Relaxed structures: Mo(110) on Mo2C(111) (ζ-Fe2N structure)

The metal film is strained to fit the substrate, and the learned potential PET-MAD placed it. DFT then relaxed the substrate's upper half and the film's two nearest planes, with the rest of the film rigid.

The substrate's slab alone (12 C and 24 Mo atoms), relaxed in r2SCAN+rVV10:
36
Lattice="7.0197 0 0 -3.1715 6.9775 0 0 0 27.7745" pbc="T T F"
Mo 2.748 0.836 5.5
Mo 5.554 0.463 6.064
C 4.188 2.102 6.064
C 2.575 5.329 6.086
Mo -2.413 5.487 6.278
Mo 0.549 5.262 6.609
C 0.608 3.217 6.891
Mo 2.688 3.382 6.911
C -0.928 6.743 7.039
Mo 5.583 3.144 7.264
Mo 0.728 1.204 7.472
Mo 3.727 0.91 8.03
Mo 2.688 6.031 8.271
Mo -1.433 5.739 8.809
Mo 0.778 3.809 9.06
C 0.285 0.193 9.286
C -1.3 3.682 9.286
Mo 3.641 3.549 9.51
Mo 5.91 1.666 9.886
C 3.814 1.529 10.08
C 2.188 4.955 10.085
Mo 1.722 1.366 10.323
Mo 0.775 6.442 10.542
Mo 3.65 6.126 11.07
Mo -1.232 4.29 11.321
Mo 1.766 3.978 11.905
Mo 3.938 2.049 12.102
C 0.252 5.431 12.305
Mo -0.191 1.809 12.451
C 1.894 1.97 12.482
Mo -1.226 6.903 12.749
Mo 1.736 6.679 13.077
C 5.337 3.108 13.289
Mo 3.956 4.731 13.289
C 3.766 6.837 13.263
Mo -0.244 4.37 13.855

The strained film alone (28 Mo atoms), relaxed in r2SCAN+rVV10:
28
Lattice="7.0197 0 0 -3.1715 6.9775 0 0 0 27.7745" pbc="T T F"
Mo 1.79 0.045 16.015
Mo 4.346 1.042 16.015
Mo -0.119 2.039 16.015
Mo 2.437 3.036 16.015
Mo 4.992 4.033 16.015
Mo 0.528 5.029 16.015
Mo 3.083 6.026 16.015
Mo 6.577 0.543 18.136
Mo 2.112 1.54 18.136
Mo 4.668 2.537 18.136
Mo 0.203 3.534 18.136
Mo 2.759 4.53 18.136
Mo -1.706 5.527 18.136
Mo 0.85 6.524 18.136
Mo 1.79 0.045 20.352
Mo 4.345 1.042 20.352
Mo -0.119 2.039 20.352
Mo 2.436 3.036 20.352
Mo 4.992 4.033 20.352
Mo 0.527 5.029 20.352
Mo 3.083 6.026 20.352
Mo 6.577 0.544 22.575
Mo 2.113 1.541 22.575
Mo 4.668 2.537 22.575
Mo 0.204 3.534 22.575
Mo 2.759 4.531 22.575
Mo -1.705 5.528 22.575
Mo 0.851 6.525 22.575
